Relaxed crystal structures

Na8Sn4O11 (P1), relaxed in r2SCAN:
{"group": "P1", "cell": {"a": 5.508, "b": 5.779, "c": 9.652, "alpha": 106.75, "beta": 90.25, "gamma": 99.29}, "sites": [["Na", "1a", 0, 0, 0], ["Na", "1a", 0.0059, 0.0171, 0.3182], ["Na", "1a", 0.2583, 0.496, 0.2487], ["Na", "1a", 0.4916, 0.0051, 0.1729], ["Na", "1a", 0.5106, 0.0012, 0.8315], ["Na", "1a", 0.5272, 0.0142, 0.5033], ["Na", "1a", 0.7488, 0.4992, 0.7521], ["Na", "1a", 0.9852, 0.004, 0.681], ["Sn", "1a", 0.2447, 0.4941, 0.5858], ["Sn", "1a", 0.2524, 0.5033, 0.9191], ["Sn", "1a", 0.7514, 0.5026, 0.0867], ["Sn", "1a", 0.771, 0.514, 0.4242], ["O", "1a", 0.1054, 0.7169, 0.1061], ["O", "1a", 0.1504, 0.7131, 0.7901], ["O", "1a", 0.3464, 0.2894, 0.7159], ["O", "1a", 0.3993, 0.29, 0.0303], ["O", "1a", 0.4123, 0.2953, 0.4007], ["O", "1a", 0.5927, 0.7204, 0.6082], ["O", "1a", 0.604, 0.7136, 0.973], ["O", "1a", 0.6549, 0.7175, 0.2867], ["O", "1a", 0.851, 0.291, 0.2133], ["O", "1a", 0.8999, 0.2908, 0.9013], ["O", "1a", 0.9013, 0.2643, 0.5349]]}

Na2SnTeO6 (P21/c), relaxed in r2SCAN:
{"group": "P2_1/n", "cell": {"a": 5.404, "b": 5.483, "c": 7.702, "beta": 89.99}, "sites": [["Te", "2a", 0, 0, 0], ["Sn", "2d", 0, 0, 0.5], ["Na", "4e", 0.5092, 0.959, 0.2498], ["O", "4e", 0.0898, 0.0251, 0.2411], ["O", "4e", 0.7117, 0.1965, 0.0453], ["O", "4e", 0.1925, 0.287, 0.9527]]}

Na2SnRuO6 (P21/c), relaxed in r2SCAN:
{"group": "P2_1/n", "cell": {"a": 5.366, "b": 5.471, "c": 7.674, "beta": 89.8}, "sites": [["Ru", "2a", 0, 0, 0], ["Sn", "2d", 0, 0, 0.5], ["Na", "4e", 0.5095, 0.9563, 0.2498], ["O", "4e", 0.0873, 0.0239, 0.2403], ["O", "4e", 0.7109, 0.1937, 0.0436], ["O", "4e", 0.1912, 0.2892, 0.9528]]}

Na2SnIrO6 (P21/c), relaxed in r2SCAN:
{"group": "P2_1/n", "cell": {"a": 5.381, "b": 5.48, "c": 7.678, "beta": 89.79}, "sites": [["Ir", "2a", 0, 0, 0], ["Sn", "2d", 0, 0, 0.5], ["Na", "4e", 0.5114, 0.954, 0.25], ["O", "4e", 0.0933, 0.0241, 0.2414], ["O", "4e", 0.7101, 0.1958, 0.0472], ["O", "4e", 0.1919, 0.2878, 0.9507]]}

Na2RhSnO6 (P21/c), relaxed in r2SCAN:
{"group": "P2_1/n", "cell": {"a": 5.371, "b": 5.474, "c": 7.664, "beta": 89.75}, "sites": [["Rh", "2a", 0, 0, 0], ["Sn", "2d", 0, 0, 0.5], ["Na", "4e", 0.5119, 0.9521, 0.2499], ["O", "4e", 0.0947, 0.0242, 0.2415], ["O", "4e", 0.7088, 0.1948, 0.0478], ["O", "4e", 0.1907, 0.2884, 0.95]]}

Na2SnOsO6 (P21/c), relaxed in r2SCAN:
{"group": "P2_1/n", "cell": {"a": 5.369, "b": 5.491, "c": 7.691, "beta": 89.78}, "sites": [["Os", "2a", 0, 0, 0], ["Sn", "2d", 0, 0, 0.5], ["Na", "4e", 0.5093, 0.9577, 0.25], ["O", "4e", 0.0859, 0.0257, 0.2398], ["O", "4e", 0.7117, 0.1932, 0.0424], ["O", "4e", 0.1928, 0.2905, 0.9527]]}

Na2SnOsO6 (P21/c), relaxed in r2SCANh:
{"group": "P2_1/n", "cell": {"a": 5.347, "b": 5.488, "c": 7.662, "beta": 89.7}, "sites": [["Os", "2a", 0, 0, 0], ["Sn", "2d", 0, 0, 0.5], ["Na", "4e", 0.5098, 0.9585, 0.2506], ["O", "4e", 0.0843, 0.0263, 0.2385], ["O", "4e", 0.7134, 0.1929, 0.0407], ["O", "4e", 0.196, 0.2913, 0.9527]]}

Na4Sn2OsVO12 (P-1), relaxed in r2SCAN:
{"group": "P-1", "cell": {"a": 5.369, "b": 5.434, "c": 7.661, "alpha": 89.59, "beta": 89.85, "gamma": 90.02}, "sites": [["Os", "1a", 0, 0, 0], ["V", "1h", 0.5, 0.5, 0.5], ["Sn", "1b", 0, 0, 0.5], ["Sn", "1e", 0.5, 0.5, 0], ["Na", "2i", 0.5069, 0.9619, 0.2701], ["Na", "2i", 0.9958, 0.4712, 0.27], ["O", "2i", 0.0819, 0.021, 0.2334], ["O", "2i", 0.4232, 0.5183, 0.2572], ["O", "2i", 0.7068, 0.1813, 0.044], ["O", "2i", 0.7713, 0.7103, 0.4626], ["O", "2i", 0.1787, 0.2937, 0.9559], ["O", "2i", 0.2921, 0.7704, 0.5395]]}

Na2SnOsO6 (R3), relaxed in r2SCAN:
{"group": "R3", "cell": {"a": 5.372, "c": 15.551}, "sites": [["Na", "3a", 0, 0, 0], ["Na", "3a", 0, 0, 0.2788], ["Sn", "3a", 0, 0, 0.4832], ["Os", "3a", 0, 0, 0.7991], ["O", "9b", 0.0667, 0.3423, 0.401], ["O", "9b", 0.0633, 0.6981, 0.5432]]}

Na2SnOsO6 (C2/m), relaxed in r2SCAN:
{"group": "C2/m", "cell": {"a": 10.498, "b": 3.017, "c": 7.493, "beta": 89.17}, "sites": [["Os", "2a", 0, 0, 0], ["Sn", "2c", 0, 0, 0.5], ["Na", "4i", 0.254, 0, 0.267], ["O", "4i", 0.9332, 0, 0.2285], ["O", "4i", 0.6124, 0, 0.0582], ["O", "4i", 0.6251, 0, 0.4467]]}

Na2SnOsO6 (P-1), relaxed in r2SCAN:
{"group": "P-1", "cell": {"a": 5.196, "b": 9.169, "c": 6.075, "alpha": 118.52, "beta": 88.83, "gamma": 89.52}, "sites": [["Os", "2i", 0.0092, 0.3648, 0.0152], ["Sn", "2i", 0.4968, 0.848, 0.039], ["Na", "2i", 0.4853, 0.35, 0.5394], ["Na", "2i", 0.0021, 0.8706, 0.598], ["O", "2i", 0.1441, 0.5702, 0.2369], ["O", "2i", 0.1806, 0.2701, 0.1948], ["O", "2i", 0.6934, 0.3916, 0.18], ["O", "2i", 0.7228, 0.7389, 0.2183], ["O", "2i", 0.1578, 0.8577, 0.2085], ["O", "2i", 0.6049, 0.0861, 0.2278]]}
